Relaxed structures: I4/mmm In(101) on P42/mnm CoGa3(111)

7 cells of In(101) on 1 of CoGa3(111), with [1-5-1] along [1-10]; the film is strained by +1.1% and −0.5% in the plane and −0.3% along its normal. The learned potential PET-MAD placed the film on the substrate, for up to three pairs of terminations. DFT then relaxed up to 6 Å on each side of the interface, with the rest of the substrate held and the rest of the film rigid, and the same atoms of each slab alone.

The interface (Co16Ga48In35), relaxed in r2SCAN+rVV10:
99
Lattice="8.7128 0 0 4.3564 7.7046 0 0 0 40.32" pbc="T T F"
Ga 8.714 4.557 6.971
Ga 6.515 5.869 7.299
Ga 10.911 5.872 7.304
Ga 4.358 7.01 7.647
Ga 3.014 3.401 8.353
Ga 5.692 3.403 8.351
Co 4.356 1.49 8.583
Ga 2.126 0.841 8.829
Ga 6.581 0.842 8.83
Ga 8.71 6.824 8.797
Ga 8.713 2.726 9.233
Co 7.403 4.747 9.266
Co 10.024 4.746 9.265
Co 8.711 0.424 9.788
Ga 5.713 6.111 10.118
Ga 11.705 6.115 10.118
Ga 4.354 1.813 10.817
Ga 2.138 3.502 11.006
Ga 6.572 3.499 11.004
Ga 8.714 5.341 11.154
Ga 1.36 0.933 11.735
Ga 7.349 0.934 11.735
Co 4.356 6.63 12.09
Ga 4.356 4.33 12.57
Co 3.005 2.306 12.781
Co 5.708 2.306 12.781
Ga 6.535 6.158 12.781
Ga 10.891 6.158 12.781
Ga 4.356 0.281 12.993
Co 8.713 5.691 13.463
Ga 7.393 3.648 13.702
Ga 10.032 3.648 13.702
Ga 4.356 7.015 14.41
Ga 2.178 1.074 14.578
Ga 6.535 1.074 14.578
Ga 4.356 2.838 14.746
Ga 7.393 6.205 15.455
Ga 10.032 6.205 15.455
Co 8.722 4.169 15.729
Ga 8.719 1.86 16.105
Ga 2.184 3.716 16.404
Ga 6.55 3.71 16.409
Co 5.719 7.566 16.388
Co 11.722 7.554 16.366
Ga 4.373 5.532 16.592
Co 4.363 3.234 17.051
Ga 3.056 1.194 17.308
Ga 5.717 1.219 17.323
Ga 8.723 4.559 18.057
Ga 10.902 6.311 18.147
Ga 6.518 6.314 18.183
Ga 8.709 0.382 18.345
Ga 3.057 3.783 19.088
Ga 5.686 3.776 19.093
Co 4.371 1.732 19.279
Ga 8.726 7.129 19.625
Ga 2.148 1.401 19.962
Ga 6.607 1.425 19.973
Co 7.376 5.122 19.976
Co 10.083 5.139 19.98
Ga 8.754 3.171 20.472
Co 8.732 0.781 20.659
Ga 11.778 6.518 20.783
Ga 5.756 6.542 20.9
In 4.372 1.547 21.989
In 6.353 4.017 22.212
In 2.42 4.078 22.212
In 8.711 6.084 22.211
In 7.189 1.093 22.917
In 1.534 1.202 22.894
In 4.433 5.885 23.505
In 8.704 5.676 25.116
In 4.543 1.345 25.343
In 8.497 2.419 25.338
In 2.587 3.855 25.283
In 5.945 4.18 25.5
In 11.386 7.172 25.543
In 6.209 7.547 25.502
In 8.185 0.54 28.124
In 2.584 1.641 28.124
In 5.696 2.741 28.124
In 8.808 3.842 28.124
In 3.207 4.943 28.124
In 6.319 6.043 28.124
In 9.43 7.144 28.124
In 6.311 0.921 30.742
In 9.422 2.021 30.742
In 3.821 3.122 30.742
In 6.933 4.223 30.742
In 10.045 5.323 30.742
In 4.444 6.424 30.742
In 7.555 7.525 30.742
In 1.32 0.212 33.441
In 4.431 1.313 33.441
In 7.543 2.413 33.441
In 10.655 3.514 33.441
In 5.054 4.615 33.441
In 8.165 5.715 33.441
In 11.277 6.816 33.441

The strained slab of I4/mmm In(101) alone (In35), relaxed in r2SCAN+rVV10:
35
Lattice="8.7128 0 0 4.3564 7.7046 0 0 0 24" pbc="T T F"
In 3.789 0.014 6.69
In 6.901 1.117 6.69
In 1.3 2.216 6.69
In 4.411 3.317 6.688
In 7.526 4.418 6.689
In 10.637 5.521 6.69
In 5.035 6.618 6.692
In 1.762 0.271 9.339
In 4.873 1.37 9.338
In 7.985 2.471 9.34
In 2.385 3.573 9.338
In 5.496 4.671 9.338
In 8.607 5.772 9.34
In 11.72 6.875 9.34
In 8.56 0.569 11.989
In 2.959 1.669 11.989
In 6.071 2.77 11.989
In 9.182 3.87 11.989
In 3.581 4.971 11.989
In 6.693 6.072 11.989
In 9.805 7.172 11.989
In 6.685 0.949 14.607
In 9.797 2.05 14.607
In 4.196 3.151 14.607
In 7.307 4.251 14.607
In 10.419 5.352 14.607
In 4.818 6.452 14.607
In 7.93 7.553 14.607
In 1.694 0.241 17.306
In 4.806 1.341 17.306
In 7.917 2.442 17.306
In 2.316 3.542 17.306
In 5.428 4.643 17.306
In 8.54 5.744 17.306
In 11.652 6.844 17.306

The interface (Co16Ga48In35), relaxed in r2SCAN+rVV10:
99
Lattice="8.7128 0 0 4.3564 7.7046 0 0 0 40.32" pbc="T T F"
Ga 11.1 5.875 6.89
Ga 4.627 7.025 6.926
Ga 2.943 3.297 7.681
Ga 5.686 3.435 7.765
Co 4.355 1.458 7.923
Ga 2.112 0.735 8.04
Ga 8.624 6.745 8.066
Ga 6.567 0.794 8.173
Ga 8.684 2.721 8.56
Co 10.021 4.725 8.606
Co 7.403 4.726 8.684
Co 8.69 0.421 9.172
Ga 5.714 6.1 9.431
Ga 11.714 6.103 9.508
Ga 4.364 1.742 10.162
Ga 2.156 3.467 10.336
Ga 6.569 3.474 10.377
Ga 8.729 5.33 10.521
Ga 1.371 0.919 11.053
Ga 7.346 0.918 11.097
Co 4.36 6.606 11.452
Ga 4.351 4.293 11.873
Co 2.996 2.278 12.139
Ga 6.53 6.152 12.138
Co 5.713 2.282 12.157
Ga 10.899 6.148 12.159
Ga 4.356 0.281 12.351
Co 8.713 5.691 12.821
Ga 7.393 3.648 13.059
Ga 10.032 3.648 13.059
Ga 4.356 7.015 13.767
Ga 2.178 1.074 13.936
Ga 6.535 1.074 13.936
Ga 4.356 2.838 14.104
Ga 7.393 6.205 14.812
Ga 10.032 6.205 14.812
Co 8.713 4.162 15.051
Ga 8.696 1.858 15.485
Ga 2.185 3.698 15.707
Co 5.704 7.565 15.725
Ga 6.54 3.71 15.782
Co 11.704 7.554 15.755
Ga 4.353 5.53 15.968
Co 4.351 3.216 16.432
Ga 2.986 1.21 16.739
Ga 5.689 1.188 16.741
Ga 8.762 4.566 17.346
Ga 6.556 6.329 17.468
Ga 10.95 6.326 17.587
Ga 8.728 0.401 17.735
Ga 2.983 3.707 18.386
Ga 5.708 3.677 18.47
Co 4.325 1.691 18.698
Ga 8.712 7.08 19.127
Co 7.379 5.093 19.177
Co 10.059 5.066 19.32
Ga 6.486 1.317 19.545
Ga 2.156 1.351 19.574
Ga 8.643 3.095 19.694
Co 8.685 0.721 20.056
Ga 5.59 6.348 20.062
Ga 11.618 6.519 20.354
Ga 4.336 2.239 21.079
Ga 2.373 4.021 21.242
In 8.155 5.371 21.6
In 7.103 2.119 22.323
In 1.142 0.661 22.432
In 5.059 4.718 22.376
In 4.036 0.257 22.919
In 11.172 6.665 23.189
In 9.62 3.632 23.555
In 4.811 2.894 25.025
In 5.419 6.334 25.018
In 7.372 1.11 25.436
In 1.893 1.577 25.502
In 7.666 4.316 25.662
In 11.273 5.025 25.713
In 8.834 7.25 25.692
In 5.359 1.034 28.202
In 8.471 2.135 28.202
In 2.87 3.235 28.202
In 5.981 4.336 28.202
In 9.093 5.436 28.202
In 12.205 6.537 28.202
In 6.604 7.638 28.202
In 0.372 0.314 30.82
In 3.484 1.415 30.82
In 6.596 2.515 30.82
In 9.708 3.616 30.82
In 4.106 4.717 30.82
In 7.218 5.817 30.82
In 10.33 6.918 30.82
In 7.206 0.706 33.519
In 1.605 1.806 33.519
In 4.717 2.907 33.519
In 7.828 4.008 33.519
In 10.94 5.108 33.519
In 5.339 6.209 33.519
In 8.451 7.31 33.519

The interface (Co16Ga48In35), relaxed in r2SCAN+rVV10:
99
Lattice="8.7128 0 0 4.3564 7.7046 0 0 0 40.32" pbc="T T F"
Ga 2.978 3.406 7.127
Ga 5.737 3.4 7.124
Co 4.356 1.476 7.291
Ga 8.711 6.752 7.444
Ga 2.122 0.796 7.569
Ga 6.587 0.796 7.571
Ga 8.716 2.71 7.889
Co 7.433 4.719 8.03
Co 9.991 4.72 8.031
Co 8.713 0.437 8.552
Ga 5.699 6.135 8.637
Ga 11.726 6.136 8.625
Ga 4.354 1.726 9.535
Ga 2.162 3.498 9.728
Ga 6.552 3.492 9.726
Ga 8.713 5.337 9.89
Ga 1.367 0.911 10.462
Ga 7.342 0.909 10.46
Co 4.357 6.61 10.795
Ga 4.359 4.308 11.231
Ga 6.53 6.138 11.447
Ga 10.894 6.136 11.443
Co 3.004 2.285 11.515
Co 5.712 2.285 11.514
Ga 4.359 0.281 11.748
Co 8.713 5.691 12.177
Ga 7.393 3.648 12.415
Ga 10.032 3.648 12.415
Ga 4.356 7.015 13.124
Ga 2.178 1.074 13.292
Ga 6.535 1.074 13.292
Ga 4.356 2.838 13.46
Ga 7.393 6.205 14.168
Ga 10.032 6.205 14.168
Co 8.713 4.162 14.407
Ga 8.713 1.867 14.877
Ga 2.178 3.695 15.089
Ga 6.535 3.695 15.089
Co 5.708 7.547 15.089
Co 11.717 7.547 15.089
Ga 4.353 5.525 15.324
Co 4.351 3.217 15.78
Ga 5.681 1.185 16.039
Ga 2.995 1.208 16.081
Ga 8.732 4.551 16.729
Ga 6.548 6.312 16.848
Ga 10.948 6.342 16.932
Ga 8.762 0.408 17.084
Ga 2.999 3.716 17.766
Ga 5.729 3.685 17.753
Co 4.351 1.701 18.035
Ga 8.703 7.106 18.432
Co 7.367 5.088 18.635
Ga 6.557 1.275 18.744
Co 10.061 5.105 18.679
Ga 2.212 1.335 18.921
Ga 8.736 3.093 19.076
Co 8.732 0.742 19.419
Ga 5.617 6.428 19.434
Ga 11.729 6.505 19.673
Ga 4.497 2.374 20.362
Ga 2.414 4.2 20.645
Ga 6.315 4.167 20.652
Ga 8.634 5.595 20.665
In 7.171 1.45 21.626
In 1.304 0.561 21.862
In 4.513 0.112 22.204
In 11.588 6.228 22.747
In 8.738 3.728 22.767
In 3.147 2.757 22.889
In 5.833 5.465 23.027
In 4.878 1.023 25.103
In 6.993 3.259 25.178
In 9.686 5.535 25.178
In 7.968 0.111 25.285
In 1.514 2.199 25.349
In 4.031 4.455 25.312
In 6.809 6.868 25.419
In 6.135 0.047 27.975
In 3.023 1.148 27.975
In 8.624 2.249 27.975
In 5.512 3.349 27.975
In 11.113 4.45 27.975
In 8.002 5.551 27.975
In 4.89 6.651 27.975
In 1.148 0.767 30.593
In 6.749 1.868 30.593
In 3.637 2.969 30.593
In 9.238 4.069 30.593
In 6.127 5.17 30.593
In 11.728 6.271 30.593
In 8.616 7.371 30.593
In 7.981 0.375 33.291
In 4.87 1.476 33.291
In 1.758 2.577 33.291
In 7.359 3.677 33.291
In 4.247 4.778 33.291
In 9.849 5.879 33.291
In 6.737 6.979 33.291
